Relaxed structures from a DFT study of an O vacancy in a stack of amorphous SiO2 between Mo(110) electrodes with 1.8 more O per nm²

They can include metastable forms and reference structures, such as a clean host or a free molecule. Learned potentials proposed many of the starting structures, and made any amorphous part.

A periodic cell (Mo80O87Si42), relaxed in r2SCAN:
209
Lattice="10.3305 0 0 -0.961 10.8722 0 0.6395 -0.0669 28.3016" pbc="T T T"
Mo 0.281 2.461 0.004
Mo 5.156 6.451 0.043
Mo 8.204 0.481 0.136
Mo 2.997 1.727 0.104
Mo 8.04 3.112 0.056
Mo 5.362 3.784 0.064
Mo 2.817 4.302 0.058
Mo 7.787 5.887 0.109
Mo 2.494 7.205 0.068
Mo -0.049 7.797 0.084
Mo 7.414 8.568 0.058
Mo -0.412 10.696 0.053
Mo 2.151 9.873 0.175
Mo 4.43 0.005 2.182
Mo 9.418 1.394 2.224
Mo 6.776 2.109 2.244
Mo 1.498 3.432 2.23
Mo 9.189 4.114 2.239
Mo 6.56 4.798 2.232
Mo 3.921 5.474 2.199
Mo 8.954 6.818 2.21
Mo 6.279 7.524 2.197
Mo 3.676 8.175 2.241
Mo 1.028 8.876 2.249
Mo 8.726 9.532 2.19
Mo 6.061 10.263 2.201
Mo 1.719 0.736 2.277
Mo 4.187 2.738 2.252
Mo 1.262 6.136 2.261
Mo 7.51 8.541 4.439
Mo 4.877 9.205 4.447
Mo 8.235 0.389 4.451
Mo 5.603 1.059 4.464
Mo 2.951 1.722 4.469
Mo 0.296 2.439 4.495
Mo 8.011 3.095 4.457
Mo 5.353 3.776 4.483
Mo 2.72 4.441 4.468
Mo 0.072 5.141 4.484
Mo 7.753 5.813 4.458
Mo 5.104 6.49 4.454
Mo 2.488 7.157 4.468
Mo -0.173 7.857 4.46
Mo 2.238 9.889 4.472
Mo -0.422 10.595 4.471
Mo 4.416 0.028 6.638
Mo 6.327 7.528 6.646
Mo 1.729 0.735 6.72
Mo 6.777 2.079 6.73
Mo 4.133 2.752 6.733
Mo 1.497 3.424 6.709
Mo 9.171 4.134 6.731
Mo 6.538 4.78 6.672
Mo 3.897 5.462 6.736
Mo 1.262 6.139 6.728
Mo 8.934 6.855 6.68
Mo 3.681 8.164 6.701
Mo 1.053 8.875 6.651
Mo 8.725 9.571 6.713
Mo 6.078 10.222 6.691
Mo 9.425 1.401 6.75
Mo 5.656 1.062 8.837
Mo 3.053 1.641 8.82
Mo 0.027 5.098 8.825
Mo 7.723 5.904 8.833
Mo 5.183 6.482 8.77
Mo 4.883 9.278 8.791
Mo 2.242 9.906 8.786
Mo 8.262 0.476 8.877
Mo 7.93 3.151 8.923
Mo -0.201 7.889 8.856
Mo -0.372 10.398 8.904
Mo 0.257 2.55 8.953
Mo 2.64 4.369 8.982
Mo 2.528 7.284 8.968
Mo 7.403 8.571 8.951
Mo 5.389 3.863 9.08
O 1.915 2.704 10.056
O 9.378 6.306 10.292
O 9.812 0.614 10.38
O 4.129 6.952 10.527
Si 1.187 8.72 10.834
O 7.093 8.413 10.873
Si 4.332 5.349 10.95
O 2.728 4.983 11.302
Si 6.417 3.897 11.646
O 8.11 4.192 11.9
Si 9.802 6.502 11.886
O 0.649 7.615 11.937
O 1.691 9.889 11.865
Si 9.755 0.501 12.024
O 5.372 5.1 12.199
O 0.238 5.128 12.359
Si 7.615 8.507 12.387
O 8.492 9.873 12.52
O 0.861 0.91 12.559
O 8.708 1.583 12.574
Si 1.797 4.705 12.604
O 8.537 7.167 12.684
O 6.548 2.887 13.016
O 2.002 3.172 13.046
O 3.993 9.884 12.992
Si 8.19 3.024 13.101
Si 2.409 10.117 13.283
O 6.385 8.665 13.437
Si 1.724 1.699 13.645
O 3.036 0.757 13.833
O 2.383 5.618 13.786
Si 5.088 9.375 14.081
O 9.072 3.41 14.441
O 1.945 9.047 14.431
O 5.433 10.732 14.898
O 0.89 1.932 15.026
O 4.352 8.306 15.053
O 5.355 2.386 15.431
Si 2.307 5.325 15.373
Si 10.281 3.164 15.559
Si 2.821 8.31 15.595
O 0.934 4.478 15.708
O 3.655 4.507 15.768
Si 6.208 1.077 15.914
O 2.297 6.823 16
O 7.704 1.514 16.299
Si 4.865 3.626 16.364
O 6.213 4.478 16.77
O 2.745 9.217 16.933
O 9.705 2.762 17.05
O 5.506 0.616 17.301
O 5.188 6.813 17.325
Si 8.661 1.604 17.584
O 4.281 2.978 17.733
O 0.321 9.782 17.711
O 9.39 0.19 17.847
Si 6.351 5.718 17.802
O 7.904 6.181 18.028
Si 1.876 9.981 18.042
O 3.11 0.697 18.2
Si 4.512 1.478 18.261
Si 9.363 10.035 18.646
Si 4.427 6.658 18.786
O 8.668 8.581 18.822
O 2.861 6.215 18.883
O 7.792 1.831 18.968
O 0.148 6.606 19.076
Si 8.877 6.995 19.084
O 5.54 5.509 19.246
O 4.674 8.052 19.527
O 2.218 9.365 19.476
O 5.225 1.547 19.711
Si 1.554 6.287 19.88
Si 6.761 1.143 20.048
O 5.845 10.386 20.077
O 9.797 10.681 20.081
O 8.318 6.683 20.564
O 1.38 4.892 20.688
Si 5.18 9.039 20.684
O 1.93 7.374 21.025
Si 2.307 8.95 21.018
O 7.087 1.655 21.543
O 6.344 8.3 21.519
O 3.813 9.294 21.554
Si -0.207 10.515 21.667
Si 7.347 7.049 21.782
O 1.175 9.704 21.876
Si 1.266 4.351 22.204
O 6.49 5.764 22.195
O 10.269 3.414 22.335
O 8.815 9.768 22.268
O 0.987 1.02 22.48
O 2.52 3.369 22.614
Si 7.401 1.55 23.111
O 8.221 7.424 23.094
Si 10.345 2.062 23.246
O 4.895 4.177 23.256
O 1.24 5.577 23.274
O 8.961 1.236 23.363
Si 5.77 5.478 23.596
Si 8.383 8.946 23.587
O 7.236 2.995 23.783
Si 3.562 3.515 23.844
O 6.474 0.478 23.896
O 4.84 6.693 24.08
O 7.049 9.36 24.408
O 9.662 9.053 24.58
O 3.988 2.235 24.746
O 0.466 2.545 24.734
O 4.35 9.107 24.733
O 6.827 5.242 24.828
Si 1.769 5.642 24.826
O 2.95 4.545 24.924
Si 5.658 10.073 24.892
O 2.451 7.125 25.071
Si 7.247 3.731 25.2
Si 4.038 7.571 25.167
O 0.485 5.075 25.71
O 8.661 3.571 25.988
O 6.078 3.084 26.146
Si 10.38 3.453 26.062
Si 9.777 8.989 26.157
Si 4.512 2.373 26.316
O 5.724 10.454 26.476
O 4.616 7.416 26.718
O 9.295 7.57 26.844
O 0.922 9.278 26.784
O 8.832 10.083 26.952
O 2.499 5.565 27.24
Mo 6.192 0.872 28.234
Mo 5.533 9.103 28.157
Mo 0.803 5.086 28.293

A periodic cell (Mo80O87Si42), relaxed in r2SCAN:
209
Lattice="10.3305 0 0 -0.961 10.8722 0 0.6395 -0.0669 28.3016" pbc="T T T"
Mo 0.256 2.427 0.002
Mo 0.156 5.117 0.033
Mo 2.986 1.707 0.121
Mo 8.024 3.084 0.081
Mo 5.353 3.756 0.093
Mo 2.796 4.271 0.103
Mo 7.795 5.865 0.129
Mo 5.146 6.42 0.089
Mo 2.481 7.169 0.103
Mo -0.026 7.793 0.126
Mo 7.38 8.546 0.099
Mo -0.417 10.65 0.072
Mo 8.188 0.436 0.16
Mo 2.155 9.857 0.24
Mo 9.42 1.365 2.243
Mo 3.918 5.445 2.241
Mo 6.276 7.485 2.239
Mo 8.724 9.497 2.226
Mo 6.064 10.232 2.24
Mo 3.467 10.843 2.217
Mo 1.71 0.698 2.303
Mo 6.773 2.074 2.272
Mo 4.178 2.699 2.286
Mo 1.499 3.396 2.258
Mo 9.183 4.078 2.27
Mo 6.554 4.757 2.268
Mo 1.258 6.098 2.303
Mo 8.945 6.777 2.251
Mo 3.674 8.143 2.281
Mo 1.026 8.831 2.294
Mo 8.249 0.344 4.481
Mo 5.617 1.023 4.497
Mo 2.961 1.689 4.507
Mo 0.306 2.394 4.525
Mo 8.031 3.058 4.485
Mo 5.356 3.749 4.51
Mo 2.713 4.41 4.515
Mo 0.087 5.096 4.524
Mo 7.758 5.779 4.501
Mo 5.103 6.455 4.489
Mo 2.49 7.122 4.513
Mo -0.166 7.818 4.508
Mo 7.512 8.502 4.481
Mo 4.885 9.164 4.498
Mo 2.249 9.851 4.513
Mo -0.416 10.558 4.501
Mo 6.784 2.021 6.716
Mo 4.15 2.699 6.735
Mo 6.546 4.732 6.675
Mo 8.962 6.771 6.707
Mo 6.345 7.498 6.713
Mo 1.068 8.825 6.688
Mo 3.471 10.827 6.69
Mo 1.751 0.691 6.757
Mo 9.442 1.39 6.781
Mo 1.509 3.423 6.785
Mo 9.187 4.087 6.774
Mo 3.901 5.449 6.776
Mo 1.264 6.09 6.828
Mo 3.695 8.133 6.758
Mo 8.75 9.532 6.761
Mo 6.097 10.192 6.75
Mo 3.077 1.575 8.818
Mo 5.162 6.446 8.785
Mo 8.297 0.522 8.894
Mo 5.708 1.022 8.87
Mo 7.764 5.803 8.903
Mo -0.196 7.871 8.912
Mo 7.48 8.498 8.858
Mo 2.296 9.822 8.866
Mo -0.335 10.396 8.913
Mo 0.261 2.491 8.998
Mo 7.942 3.157 8.986
Mo 5.318 3.784 8.984
Mo 4.973 9.306 8.969
Mo 2.63 4.27 9.059
Mo 0.092 5.096 9.065
Mo 2.542 7.271 9.06
O 1.975 2.592 10.08
O 9.257 6.399 10.321
O 10.025 0.78 10.356
O 3.955 6.72 10.542
O 6.427 8.845 10.632
O 1.444 4.933 10.885
Si 4.556 5.235 11.012
Si 1.092 8.484 10.959
Si 6.741 4.135 11.139
O 6.057 5.588 11.649
Si 9.382 6.701 11.949
O 1.483 9.793 11.869
Si 9.677 0.867 11.969
O 0.473 7.451 12.122
Si 7.142 8.979 12.084
O 9.321 2.43 12.227
O 3.691 4.587 12.215
O 7.681 10.523 12.213
Si 2.08 4.473 12.325
O 8.246 7.8 12.296
O 9.281 5.236 12.647
O 7.219 3.639 12.659
O 1.72 2.967 12.816
O 3.804 9.967 12.935
O 0.563 0.593 12.974
Si 8.779 3.723 13.081
O 6.123 8.778 13.306
Si 2.23 10.132 13.258
O 1.737 5.388 13.633
Si 1.568 1.637 13.701
O 2.936 0.78 13.782
Si 4.931 9.559 14.021
O 1.811 9.108 14.453
O 9.217 3.55 14.635
O 6.41 0.07 14.674
O 4.267 8.564 15.102
O 0.98 2.023 15.165
O 5.47 2.559 15.179
Si 2.184 5.316 15.19
O 3.636 4.573 15.365
Si 2.732 8.372 15.578
O 2.304 6.827 15.749
Si 6.23 1.232 15.751
Si 10.371 3.22 15.761
O 1.009 4.51 15.998
Si 4.822 3.748 16.088
O 7.696 1.582 16.305
O 6.109 4.632 16.596
O 5.388 0.718 17.035
O 2.587 9.12 17.003
O 9.71 2.755 17.192
O 5.067 6.926 17.268
O 4.172 3.055 17.412
Si 8.601 1.624 17.633
Si 6.226 5.808 17.696
O 0.229 9.778 17.804
O 9.284 0.187 17.896
O 3.005 0.772 17.953
Si 4.4 1.573 18.003
O 7.78 6.249 17.955
Si 1.789 10.049 18.04
Si 4.303 6.704 18.719
Si 9.258 10.046 18.709
O 2.736 6.264 18.788
O 8.556 8.596 18.874
O 7.692 1.859 18.987
O 0.019 6.586 19.015
O 5.409 5.528 19.124
Si 8.756 6.998 19.05
O 5.09 1.647 19.469
O 4.543 8.056 19.533
O 2.236 9.666 19.529
Si 1.443 6.33 19.802
Si 6.564 1.204 19.989
O 5.642 10.445 20.031
O 9.69 10.696 20.139
O 8.193 6.63 20.516
O 1.353 4.965 20.675
Si 5.073 9.066 20.662
O 1.78 7.493 20.875
Si 2.237 9.04 21.004
O 6.303 8.364 21.437
O 6.762 1.703 21.521
O 3.743 9.268 21.598
Si 7.236 7.065 21.725
Si -0.272 10.542 21.716
O 1.122 9.752 21.917
O 6.325 5.82 22.146
Si 1.235 4.403 22.183
O 10.227 3.481 22.289
O 8.787 9.769 22.348
O 0.925 1.064 22.495
O 2.473 3.403 22.604
Si 7.258 1.569 23.048
O 8.119 7.402 23.04
O 8.841 1.293 23.109
Si 10.231 2.114 23.176
O 4.845 4.177 23.275
O 1.215 5.619 23.268
Si 5.696 5.499 23.585
Si 8.32 8.89 23.609
O 7.161 2.975 23.809
Si 3.506 3.516 23.848
O 6.43 0.459 23.896
O 4.766 6.693 24.113
O 6.994 9.332 24.425
O 9.587 8.893 24.621
O 3.93 2.231 24.747
O 10.607 2.55 24.698
O 6.8 5.266 24.774
Si 1.717 5.644 24.831
O 4.296 9.108 24.774
O 2.886 4.535 24.933
Si 5.613 10.067 24.909
O 2.398 7.119 25.121
Si 7.178 3.757 25.2
Si 3.982 7.573 25.207
O 0.434 5.069 25.703
O 8.578 3.617 26.021
Si 10.296 3.457 26.055
O 5.99 3.156 26.151
Si 9.719 8.896 26.196
Si 4.471 2.352 26.318
O 5.7 10.444 26.493
O 4.579 7.411 26.753
O 0.868 9.2 26.794
O 9.245 7.491 26.928
O 8.791 10.017 26.971
O 2.478 5.53 27.275
Mo 5.537 9.067 28.17
Mo 6.182 0.847 28.267

A periodic cell (Mo80O87Si42), relaxed in r2SCAN:
209
Lattice="10.3305 0 0 -0.961 10.8722 0 0.6395 -0.0669 28.3016" pbc="T T T"
Mo 0.253 2.466 0.01
Mo 5.125 6.463 0.047
Mo 8.169 0.491 0.138
Mo 2.967 1.741 0.1
Mo 8.008 3.124 0.058
Mo 5.335 3.794 0.069
Mo 2.78 4.31 0.058
Mo 7.75 5.894 0.116
Mo 2.459 7.215 0.071
Mo -0.093 7.798 0.081
Mo 7.383 8.584 0.052
Mo -0.439 10.709 0.058
Mo 2.116 9.882 0.172
Mo 4.397 0.017 2.184
Mo 9.387 1.407 2.222
Mo 6.744 2.117 2.25
Mo 1.473 3.444 2.229
Mo 9.155 4.125 2.24
Mo 6.527 4.81 2.233
Mo 3.889 5.487 2.202
Mo 8.921 6.831 2.211
Mo 6.245 7.535 2.202
Mo 3.644 8.191 2.241
Mo 0.996 8.892 2.248
Mo 8.69 9.546 2.19
Mo 6.029 10.272 2.207
Mo 1.69 0.744 2.281
Mo 4.155 2.75 2.25
Mo 1.228 6.153 2.255
Mo 7.477 8.542 4.444
Mo 8.196 0.392 4.462
Mo 5.562 1.071 4.465
Mo 2.919 1.733 4.477
Mo 0.254 2.446 4.493
Mo 7.976 3.102 4.456
Mo 5.315 3.785 4.486
Mo 2.685 4.456 4.46
Mo 0.034 5.154 4.478
Mo 7.708 5.825 4.468
Mo 5.07 6.507 4.464
Mo 2.448 7.174 4.461
Mo -0.216 7.876 4.457
Mo 4.84 9.22 4.455
Mo 2.202 9.9 4.48
Mo -0.461 10.604 4.47
Mo 4.39 0.037 6.673
Mo 1.689 0.76 6.72
Mo 9.396 1.414 6.744
Mo 6.752 2.081 6.73
Mo 4.099 2.769 6.74
Mo 1.459 3.452 6.701
Mo 9.134 4.144 6.714
Mo 6.514 4.785 6.67
Mo 3.866 5.47 6.745
Mo 1.208 6.17 6.698
Mo 8.885 6.865 6.683
Mo 6.265 7.55 6.69
Mo 3.635 8.188 6.708
Mo 1.004 8.906 6.655
Mo 8.672 9.586 6.722
Mo 6.045 10.231 6.679
Mo 5.619 1.026 8.841
Mo 3.004 1.705 8.842
Mo 0.012 5.14 8.812
Mo 7.707 5.895 8.827
Mo 5.116 6.428 8.839
Mo 2.149 10.001 8.792
Mo 8.181 0.445 8.896
Mo 0.234 2.583 8.907
Mo 7.945 3.122 8.922
Mo 2.622 4.48 8.933
Mo 2.42 7.287 8.927
Mo -0.266 7.911 8.857
Mo 4.825 9.208 8.912
Mo -0.438 10.434 8.923
Mo 7.352 8.576 8.968
Mo 5.411 3.762 9.073
O 1.873 2.813 10.042
O 4.097 7.696 10.059
O 9.368 6.309 10.301
O 9.703 0.515 10.436
Si 1.074 8.781 10.809
Si 4.503 4.985 10.928
O 7.178 8.406 10.915
O 2.894 5.155 11.336
Si 6.543 3.788 11.65
O 1.765 9.887 11.8
O 8.236 4.028 11.887
Si 9.841 6.494 11.88
O 0.647 7.649 11.932
Si 9.799 0.425 12.071
O 5.521 5.024 12.218
O 0.342 5.139 12.293
Si 7.691 8.469 12.431
O 0.914 0.966 12.474
Si 1.901 4.754 12.581
O 8.649 9.784 12.598
O 8.739 1.426 12.737
O 8.573 7.095 12.722
O 6.621 2.808 13.037
O 2.135 3.204 12.961
O 4.059 9.872 12.962
Si 8.263 2.916 13.143
Si 2.473 10.116 13.228
O 6.453 8.679 13.467
Si 1.808 1.732 13.558
O 3.102 0.767 13.746
O 2.408 5.642 13.811
Si 5.135 9.38 14.081
O 1.99 9.059 14.38
O 9.141 3.39 14.45
O 5.441 10.741 14.907
O 0.998 1.969 14.955
O 4.382 8.313 15.046
O 5.346 2.393 15.431
Si 2.331 5.35 15.395
Si 10.359 3.148 15.551
Si 2.845 8.335 15.572
O 0.971 4.486 15.732
O 3.68 4.537 15.787
Si 6.215 1.094 15.914
O 2.314 6.857 16.006
O 7.708 1.556 16.287
Si 4.872 3.629 16.378
O 6.23 4.457 16.794
O 2.753 9.271 16.889
O 9.784 2.698 17.028
O 5.526 0.634 17.308
O 5.2 6.793 17.329
Si 8.686 1.59 17.561
O 4.269 2.976 17.736
O 0.328 9.83 17.679
O 9.358 0.145 17.807
Si 6.365 5.705 17.818
O 7.919 6.163 18.039
Si 1.884 9.984 18.03
O 3.148 0.683 18.271
Si 4.538 1.487 18.281
Si 9.364 10.032 18.619
Si 4.438 6.648 18.792
O 8.703 8.565 18.799
O 2.873 6.201 18.896
O 7.842 1.833 18.959
O 0.159 6.588 19.092
Si 8.891 6.984 19.091
O 5.552 5.505 19.262
O 2.184 9.278 19.432
O 4.685 8.051 19.515
O 5.276 1.588 19.715
Si 1.565 6.274 19.895
Si 6.805 1.15 20.039
O 5.853 10.39 20.05
O 9.774 10.689 20.057
O 8.314 6.7 20.569
O 1.383 4.878 20.699
Si 5.18 9.051 20.666
O 1.944 7.357 21.047
Si 2.297 8.938 20.994
O 7.148 1.639 21.536
O 6.335 8.317 21.519
O 3.801 9.321 21.513
Si -0.225 10.519 21.643
Si 7.338 7.065 21.785
O 1.161 9.707 21.833
Si 1.258 4.343 22.216
O 6.477 5.782 22.194
O 10.258 3.409 22.348
O 8.8 9.774 22.254
O 0.972 1.018 22.464
O 2.511 3.361 22.625
Si 7.408 1.542 23.115
O 8.212 7.439 23.097
Si 10.346 2.056 23.257
O 4.883 4.186 23.254
O 1.231 5.57 23.284
O 8.963 1.232 23.408
Si 5.761 5.484 23.596
Si 8.371 8.963 23.584
O 7.215 2.989 23.775
Si 3.556 3.517 23.85
O 6.461 0.474 23.88
O 4.831 6.694 24.09
O 7.035 9.366 24.408
O 9.65 9.087 24.576
O 3.986 2.234 24.746
O 0.48 2.54 24.741
O 4.333 9.109 24.725
O 6.825 5.241 24.819
Si 1.759 5.638 24.837
O 2.944 4.545 24.933
Si 5.64 10.076 24.887
O 2.437 7.126 25.072
Si 7.235 3.727 25.192
Si 4.022 7.576 25.168
O 0.469 5.069 25.712
O 8.65 3.556 25.975
O 6.062 3.096 26.145
Si 10.367 3.446 26.062
Si 9.757 9.014 26.155
Si 4.505 2.373 26.317
O 5.695 10.463 26.469
O 4.595 7.429 26.722
O 9.27 7.593 26.831
O 0.901 9.297 26.791
O 8.808 10.103 26.953
O 2.465 5.575 27.239
Mo 6.163 0.878 28.236
Mo 5.508 9.111 28.156
Mo 0.767 5.095 28.292

A periodic cell (Mo80O87Si42), relaxed in r2SCAN:
209
Lattice="10.3305 0 0 -0.961 10.8722 0 0.6395 -0.0669 28.3016" pbc="T T T"
Mo 0.249 2.417 0.029
Mo 0.136 5.117 0.021
Mo 2.966 1.7 0.109
Mo 8.008 3.075 0.079
Mo 5.344 3.743 0.09
Mo 2.789 4.262 0.091
Mo 7.767 5.837 0.148
Mo 5.127 6.416 0.082
Mo 2.467 7.166 0.102
Mo -0.087 7.753 0.111
Mo 7.378 8.535 0.078
Mo -0.435 10.653 0.084
Mo 8.168 0.43 0.165
Mo 2.119 9.841 0.213
Mo 9.39 1.352 2.249
Mo 3.894 5.428 2.233
Mo 8.923 6.769 2.247
Mo 6.247 7.479 2.226
Mo 8.695 9.485 2.224
Mo 6.032 10.22 2.234
Mo 3.439 10.832 2.21
Mo 1.687 0.69 2.312
Mo 6.751 2.059 2.274
Mo 4.157 2.687 2.278
Mo 1.475 3.386 2.254
Mo 9.161 4.064 2.273
Mo 6.531 4.748 2.261
Mo 1.233 6.095 2.289
Mo 3.645 8.133 2.274
Mo 0.996 8.831 2.278
Mo 8.2 0.327 4.499
Mo 5.569 1.003 4.493
Mo 2.924 1.669 4.506
Mo 0.254 2.382 4.534
Mo 7.975 3.036 4.492
Mo 5.327 3.719 4.507
Mo 2.681 4.39 4.496
Mo 0.04 5.078 4.512
Mo 7.722 5.76 4.497
Mo 5.08 6.429 4.481
Mo 2.447 7.107 4.491
Mo -0.201 7.803 4.505
Mo 7.48 8.482 4.471
Mo 4.846 9.149 4.492
Mo 2.204 9.836 4.509
Mo -0.456 10.542 4.503
Mo 4.099 2.67 6.748
Mo 6.505 4.696 6.733
Mo 3.847 5.369 6.724
Mo 8.912 6.774 6.704
Mo 6.265 7.464 6.699
Mo 3.652 8.12 6.727
Mo 1.022 8.823 6.694
Mo 6.027 10.177 6.717
Mo 3.435 10.828 6.696
Mo 1.692 0.669 6.762
Mo 9.386 1.353 6.794
Mo 6.747 2.01 6.763
Mo 1.462 3.374 6.767
Mo 9.136 4.073 6.77
Mo 1.242 6.076 6.788
Mo 8.678 9.515 6.765
Mo 5.031 6.382 8.753
Mo 7.404 8.563 8.841
Mo 2.23 9.833 8.802
Mo 8.186 0.413 8.948
Mo 5.626 0.968 8.86
Mo 3.008 1.597 8.854
Mo 0.262 2.528 8.938
Mo -0.021 5.074 8.878
Mo 7.748 5.866 8.878
Mo -0.259 7.829 8.932
Mo 5.368 3.793 9.031
Mo 2.355 7.049 8.983
Mo 4.791 9.104 8.974
Mo -0.436 10.332 8.971
Mo 7.983 3.077 9.052
Mo 2.795 4.333 9.108
O 1.901 2.703 10.084
O 9.382 6.32 10.44
O 9.656 0.425 10.483
O 4.805 7.544 10.559
Si 6.306 6.88 10.824
Si 1.157 8.745 10.831
O 2.35 5.307 10.887
O 7.179 8.247 11.241
O 8.378 3.671 11.458
Si 6.651 4.084 11.481
O 1.81 9.932 11.761
O 6.454 5.698 11.945
Si 9.881 6.557 12.014
O 0.691 7.703 12.017
Si 9.732 0.45 12.113
Si 1.861 4.849 12.364
O 0.81 1.097 12.466
O 0.247 5.182 12.498
O 8.534 1.334 12.746
Si 7.8 8.496 12.731
O 8.712 9.818 12.701
O 2.156 3.298 12.768
Si 8.27 2.925 12.979
O 6.675 3.309 13.008
O 8.706 7.161 12.989
O 4.124 9.93 12.953
Si 2.528 10.22 13.171
Si 1.841 1.861 13.433
O 3.142 0.896 13.575
O 2.553 5.68 13.573
O 6.533 8.745 13.699
Si 5.151 9.47 14.136
O 9.197 3.38 14.259
O 2.014 9.232 14.367
O 6.404 -0.017 14.902
O 1.108 2.084 14.875
O 4.375 8.41 15.071
Si 2.36 5.427 15.165
O 5.356 2.484 15.374
Si 0.067 3.231 15.402
O 0.977 4.598 15.512
Si 2.822 8.424 15.534
O 3.681 4.621 15.671
O 2.283 6.92 15.81
Si 6.222 1.208 15.902
O 7.711 1.671 16.271
Si 4.847 3.718 16.31
O 6.199 4.538 16.766
O 9.817 2.792 16.895
O 2.722 9.284 16.9
O 5.522 0.731 17.279
O 5.165 6.867 17.314
Si 8.726 1.704 17.512
O 4.22 3.049 17.655
O 0.326 9.913 17.679
O 9.39 0.256 17.776
Si 6.334 5.78 17.796
O 7.889 6.241 18.016
Si 1.881 10.042 18.035
Si 4.534 1.586 18.248
O 3.172 0.736 18.282
Si 9.354 10.112 18.605
Si 4.408 6.718 18.779
O 8.683 8.644 18.761
O 7.885 1.924 18.931
O 2.841 6.277 18.887
O 0.13 6.66 19.105
Si 8.862 7.062 19.07
O 5.523 5.572 19.24
O 2.159 9.328 19.435
O 4.668 8.119 19.505
O 5.311 1.728 19.661
Si 1.542 6.339 19.9
Si 6.824 1.238 19.997
O 5.826 10.473 19.996
O 9.742 10.735 20.066
O 8.264 6.777 20.539
Si 5.167 9.136 20.64
O 1.367 4.942 20.709
Si 2.29 8.996 20.995
O 1.94 7.414 21.055
O 7.15 1.67 21.52
O 6.32 8.405 21.505
O 3.793 9.401 21.498
Si -0.235 10.564 21.648
Si 7.296 7.129 21.764
O 1.155 9.763 21.835
Si 1.255 4.391 22.224
O 6.426 5.85 22.174
O 8.812 9.808 22.288
O 10.253 3.458 22.362
O 0.966 1.068 22.458
O 2.507 3.402 22.625
Si 7.399 1.554 23.104
O 8.186 7.464 23.075
Si 10.337 2.096 23.259
O 4.882 4.206 23.252
O 1.232 5.607 23.304
O 8.957 1.267 23.397
Si 5.755 5.509 23.59
Si 8.375 8.972 23.598
O 7.185 2.987 23.783
O 6.469 0.468 23.872
Si 3.556 3.537 23.852
O 4.821 6.701 24.118
O 7.046 9.376 24.429
O 9.65 9.04 24.6
O 3.982 2.251 24.747
O 4.336 9.112 24.749
O 0.472 2.556 24.75
O 6.836 5.254 24.796
O 2.945 4.557 24.943
Si 1.756 5.647 24.859
Si 5.645 10.081 24.898
O 2.434 7.13 25.12
Si 7.222 3.738 25.193
Si 4.02 7.581 25.2
O 0.47 5.069 25.733
O 8.637 3.558 25.979
Si 10.353 3.45 26.077
O 6.045 3.124 26.153
Si 9.754 8.958 26.18
Si 4.502 2.364 26.324
O 5.702 10.453 26.485
O 4.599 7.424 26.752
O 0.898 9.233 26.818
O 9.264 7.541 26.862
O 8.814 10.053 26.98
O 2.474 5.527 27.272
Mo 5.525 9.064 28.162
Mo 6.161 0.834 28.264
